Relaxed structures: P63/mcm Hf5Si3(0001) on P63mc AlN(10-10)

2 cells of Hf5Si3(0001) on 7 of AlN(10-10), with [11-20] along [2-423]; the film is strained by +4.6% and −3.2% in the plane and −0.2% along its normal. The learned potential PET-MAD placed the film on the substrate, for up to three pairs of terminations. DFT then relaxed up to 6 Å on each side of the interface, with the rest of the substrate held and the rest of the film rigid, and the same atoms of each slab alone.

The interface (98 Al, 50 Hf, 98 N and 30 Si atoms), relaxed in r2SCAN+rVV10:
276
Lattice="-6.2031 4.9718 0 -9.3047 -9.9436 0 0 0 46.08" pbc="T T F"
N -12.408 -6.856 7.105
N -9.306 -6.856 7.105
N -12.408 -1.884 7.105
N -9.306 -1.884 7.105
N -6.205 -1.884 7.105
N -3.103 -1.884 7.105
N -6.205 3.088 7.105
Al -12.409 -5.106 7.301
Al -9.308 -5.106 7.301
Al -6.206 -5.106 7.301
Al -9.308 -0.134 7.301
Al -6.206 -0.134 7.301
Al -3.104 -0.134 7.301
Al -6.206 4.838 7.301
Al -10.856 -7.439 7.871
Al -7.755 -7.439 7.871
N -13.96 -4.367 7.934
N -10.858 -4.367 7.934
N -7.757 -4.367 7.934
N -4.655 -4.367 7.934
Al -10.856 -2.468 7.871
Al -7.755 -2.468 7.871
Al -4.653 -2.468 7.871
N -7.757 0.605 7.934
N -4.655 0.605 7.934
N -1.553 0.605 7.934
Al -7.755 2.504 7.871
Al -4.653 2.504 7.871
N -10.857 -6.879 9.745
N -7.755 -6.879 9.745
N -10.857 -1.907 9.745
N -7.755 -1.907 9.745
N -4.654 -1.907 9.745
N -7.755 3.065 9.745
N -4.654 3.065 9.745
Al -13.958 -4.994 9.781
Al -10.857 -4.994 9.781
Al -7.755 -4.994 9.781
Al -10.857 -0.023 9.781
Al -7.755 -0.023 9.781
Al -4.654 -0.023 9.781
Al -1.552 -0.023 9.781
N -9.306 -9.357 10.631
Al -12.407 -7.454 10.627
Al -9.306 -7.454 10.627
N -12.408 -4.386 10.631
N -9.306 -4.386 10.631
N -6.205 -4.386 10.631
Al -12.407 -2.482 10.627
Al -9.306 -2.482 10.627
Al -6.204 -2.482 10.627
Al -3.103 -2.482 10.627
N -9.306 0.586 10.631
N -6.205 0.586 10.631
N -3.103 0.586 10.631
Al -6.204 2.489 10.627
N -12.406 -6.878 12.425
N -9.305 -6.878 12.425
Al -12.406 -4.98 12.425
Al -9.305 -4.98 12.425
Al -6.203 -4.98 12.425
N -12.406 -1.906 12.425
N -9.305 -1.906 12.425
N -6.203 -1.906 12.425
N -3.102 -1.906 12.425
Al -9.305 -0.008 12.425
Al -6.203 -0.008 12.425
Al -3.102 -0.008 12.425
N -6.203 3.066 12.425
Al -6.203 4.963 12.425
Al -10.856 -7.466 13.321
Al -7.754 -7.466 13.321
N -13.957 -4.392 13.321
N -10.856 -4.392 13.321
N -7.754 -4.392 13.321
N -4.652 -4.392 13.321
Al -10.856 -2.494 13.321
Al -7.754 -2.494 13.321
Al -4.652 -2.494 13.321
N -7.754 0.58 13.321
N -4.652 0.58 13.321
N -1.551 0.58 13.321
Al -7.754 2.477 13.321
Al -4.652 2.477 13.321
N -10.856 -6.878 15.111
N -7.754 -6.878 15.111
Al -13.957 -4.98 15.111
Al -10.855 -4.98 15.111
Al -7.754 -4.98 15.111
N -10.856 -1.906 15.111
N -7.754 -1.906 15.111
N -4.652 -1.906 15.111
Al -10.856 -0.008 15.111
Al -7.754 -0.008 15.111
Al -4.652 -0.008 15.111
Al -1.551 -0.008 15.111
N -7.754 3.066 15.111
N -4.652 3.066 15.111
N -9.305 -9.364 16.007
Al -9.305 -7.466 16.007
N -12.406 -4.392 16.007
N -9.305 -4.392 16.007
N -6.203 -4.392 16.007
Al -12.406 -2.494 16.007
Al -9.305 -2.494 16.007
Al -6.203 -2.494 16.007
Al -3.102 -2.494 16.007
N -9.305 0.58 16.007
N -6.203 0.58 16.007
N -3.102 0.58 16.007
Al -6.203 2.477 16.007
Al -3.102 2.477 16.007
N -12.406 -6.878 17.797
N -9.305 -6.878 17.797
Al -12.406 -4.98 17.797
Al -9.305 -4.98 17.797
Al -6.203 -4.98 17.797
N -12.406 -1.906 17.797
N -9.305 -1.906 17.797
N -6.203 -1.906 17.797
N -3.102 -1.906 17.797
Al -9.305 -0.008 17.797
Al -6.203 -0.008 17.797
Al -3.102 -0.008 17.797
N -6.203 3.066 17.797
Al -6.203 4.963 17.797
Al -10.856 -7.466 18.693
Al -7.754 -7.466 18.693
N -13.957 -4.392 18.693
N -10.856 -4.392 18.693
N -7.754 -4.392 18.693
N -4.652 -4.392 18.693
Al -10.856 -2.494 18.693
Al -7.754 -2.494 18.693
Al -4.652 -2.494 18.693
N -7.754 0.58 18.693
N -4.652 0.58 18.693
N -1.551 0.58 18.693
Al -7.754 2.477 18.693
Al -4.652 2.477 18.693
N -10.861 -6.87 20.484
N -7.773 -6.866 20.482
Al -13.963 -4.98 20.504
Al -10.873 -4.971 20.503
Al -7.755 -4.963 20.509
N -10.849 -1.914 20.493
N -7.74 -1.918 20.517
N -4.652 -1.9 20.482
Al -10.869 -0.025 20.459
Al -7.728 -0.019 20.481
Al -4.684 -0.002 20.459
Al -1.516 -0.008 20.463
N -7.743 3.064 20.493
N -4.682 3.069 20.489
N -3.104 0.605 21.238
Al -12.428 -2.499 21.346
Al -3.099 -2.519 21.339
N -9.312 0.571 21.311
N -9.295 -9.371 21.42
Al -9.319 -7.473 21.386
Al -12.426 -7.436 21.364
N -12.424 -4.379 21.422
N -9.328 -4.373 21.39
N -6.166 -4.402 21.39
Al -9.3 -2.493 21.409
Al -6.17 -2.511 21.414
N -6.208 0.571 21.417
Al -6.211 2.479 21.442
Al -3.112 -0.102 22.9
N -12.472 -6.777 23.129
N -3.084 -1.98 23.144
N -12.423 -1.918 23.12
Al -9.284 0.096 23.074
N -9.35 -6.844 23.17
Al -9.298 -4.972 23.19
Al -6.147 -5.003 23.21
N -6.121 -1.948 23.231
Al -6.196 -0.041 23.248
Al -9.329 -9.907 23.28
Al -12.497 -4.916 23.275
N -9.31 -1.895 23.268
N -6.23 3.079 23.277
N -7.72 -4.492 23.943
N -4.545 0.562 23.926
N -1.67 0.672 23.867
Al -10.927 -7.356 24.023
Al -10.976 -2.616 23.997
Al -7.778 -7.292 24.067
N -10.859 -4.453 24.15
Al -7.621 -2.688 24.084
N -7.786 0.506 24.089
Al -4.638 2.481 24.123
N -4.596 -4.475 24.226
N -14.028 -4.209 24.223
Al -4.58 -2.507 24.244
Al -7.78 2.406 24.199
Hf -9.355 -1.014 25.418
Hf -3.038 0.544 25.416
Hf -10.697 -4.473 26.318
Hf -14.206 -4.007 26.445
Si -11.997 -2.117 26.514
Hf -5.265 -4.267 26.643
Si -6.611 3.819 26.557
Si -10.435 -7.169 26.671
Si -8.101 -3.417 26.737
Hf -6.519 -1.244 26.816
Hf -3.904 3.075 27.007
Hf -3.25 -1.932 27.113
Si -8.73 0.538 27.285
Si -4.495 0.394 27.488
Hf -8.053 -6.013 27.684
Hf -9.735 -1.756 28.122
Hf -1.854 0.595 28.116
Hf -6.608 1.733 28.14
Si -8.951 -8.127 29.3
Si -9.723 -4.184 29.32
Hf -12.384 -3.331 29.269
Hf -7.088 -3.25 29.433
Hf -11.175 -6.407 29.473
Si -5.686 -5.545 29.467
Si -7.526 -0.614 29.473
Si -4.075 1.852 29.554
Hf -5.431 4.189 29.578
Si -2.031 -1.638 29.663
Hf -9.741 1.117 29.701
Hf -4.721 -0.904 29.753
Hf -8.131 -5.96 30.758
Hf -9.735 -1.815 30.854
Hf -1.882 0.75 30.891
Hf -6.547 1.512 30.915
Si -10.333 -7.035 32.255
Hf -10.757 -4.444 32.253
Hf -5.391 -4.402 32.253
Hf -14.342 -3.83 32.252
Si -8.039 -3.566 32.252
Si -12.163 -2.165 32.251
Hf -3.003 -1.958 32.253
Hf -6.588 -1.344 32.252
Si -4.409 0.321 32.251
Si -8.782 0.423 32.255
Hf -3.84 3.055 32.253
Si -6.488 3.892 32.252
Hf -8.106 -5.942 33.636
Hf -9.697 -1.783 33.614
Hf -1.943 0.703 33.614
Hf -6.555 1.516 33.636
Si -9.003 -8.12 34.988
Hf -11.211 -6.383 34.952
Si -5.657 -5.556 34.963
Si -9.767 -4.17 34.977
Hf -12.416 -3.332 34.966
Hf -7.085 -3.282 34.986
Si -2.013 -1.684 34.977
Hf -4.662 -0.846 34.966
Si -7.452 -0.662 34.988
Hf -9.66 1.074 34.952
Si -4.107 1.902 34.963
Hf -5.534 4.175 34.986
Hf -9.698 -1.787 36.32
Hf -1.944 0.699 36.32
Hf -8.127 -5.916 36.535
Hf -6.576 1.542 36.535
Hf -13.138 -6.822 37.471
Hf -5.384 -4.336 37.471
Hf -14.298 -3.848 37.533
Hf -6.544 -1.362 37.533
Hf -10.83 -4.441 37.557
Hf -3.076 -1.955 37.557
Si -10.366 -7.08 37.714
Si -12.116 -2.095 37.659
Si -8.815 0.378 37.714
Si -4.362 0.391 37.659
Si -8.09 -3.524 37.813
Si -6.539 3.934 37.813
Hf -9.768 -1.774 39.017
Hf -2.014 0.712 39.017

The strained slab of P63/mcm Hf5Si3(0001) alone (50 Hf and 30 Si atoms), relaxed in r2SCAN+rVV10:
80
Lattice="-6.2031 4.9718 0 -9.3047 -9.9436 0 0 0 26.88" pbc="T T F"
Hf -9.775 -1.768 6.673
Hf -2.022 0.718 6.673
Si -8.107 -3.523 7.844
Si -6.556 3.934 7.844
Si -10.409 -7.051 7.93
Si -8.859 0.407 7.93
Si -12.171 -2.14 7.954
Si -4.417 0.346 7.955
Hf -10.797 -4.419 8.123
Hf -3.043 -1.933 8.123
Hf -13.174 -6.818 8.203
Hf -5.42 -4.332 8.203
Hf -14.363 -3.83 8.171
Hf -6.609 -1.344 8.171
Hf -8.151 -5.911 9.126
Hf -6.6 1.547 9.125
Hf -9.754 -1.775 9.357
Hf -2 0.711 9.357
Si -9.045 -8.101 10.686
Hf -11.244 -6.373 10.732
Si -5.698 -5.545 10.72
Si -9.793 -4.155 10.714
Hf -12.451 -3.318 10.727
Hf -7.12 -3.271 10.697
Si -2.039 -1.669 10.714
Hf -4.698 -0.832 10.728
Si -7.494 -0.643 10.686
Hf -9.693 1.085 10.732
Si -4.147 1.912 10.72
Hf -5.569 4.186 10.697
Hf -8.13 -5.93 12.054
Hf -9.734 -1.764 12.068
Hf -1.98 0.722 12.068
Hf -6.579 1.528 12.054
Si -10.367 -7.021 13.44
Hf -10.791 -4.43 13.438
Hf -5.425 -4.388 13.438
Hf -14.376 -3.816 13.437
Si -8.072 -3.552 13.437
Si -12.196 -2.151 13.436
Hf -3.037 -1.944 13.438
Hf -6.622 -1.33 13.437
Si -4.442 0.335 13.436
Si -8.816 0.437 13.44
Hf -3.874 3.069 13.438
Si -6.522 3.906 13.437
Hf -8.139 -5.928 14.821
Hf -9.731 -1.769 14.799
Hf -1.977 0.717 14.799
Hf -6.589 1.53 14.821
Hf -11.245 -6.369 16.137
Si -5.691 -5.542 16.148
Hf -9.694 1.088 16.137
Si -4.14 1.916 16.148
Si -9.037 -8.106 16.173
Si -9.801 -4.156 16.163
Hf -12.45 -3.318 16.151
Hf -7.118 -3.268 16.171
Si -2.047 -1.67 16.163
Hf -4.696 -0.832 16.151
Si -7.486 -0.648 16.173
Hf -5.567 4.189 16.171
Hf -9.732 -1.773 17.505
Hf -1.978 0.713 17.505
Hf -8.161 -5.902 17.72
Hf -6.61 1.556 17.72
Hf -13.171 -6.808 18.656
Hf -10.863 -4.427 18.742
Hf -5.417 -4.322 18.656
Hf -14.332 -3.834 18.718
Hf -3.109 -1.941 18.742
Hf -6.578 -1.348 18.718
Si -12.15 -2.081 18.844
Si -4.396 0.405 18.844
Si -10.399 -7.066 18.899
Si -8.848 0.392 18.899
Si -8.124 -3.51 18.998
Si -6.573 3.948 18.998
Hf -9.802 -1.76 20.202
Hf -2.048 0.726 20.202
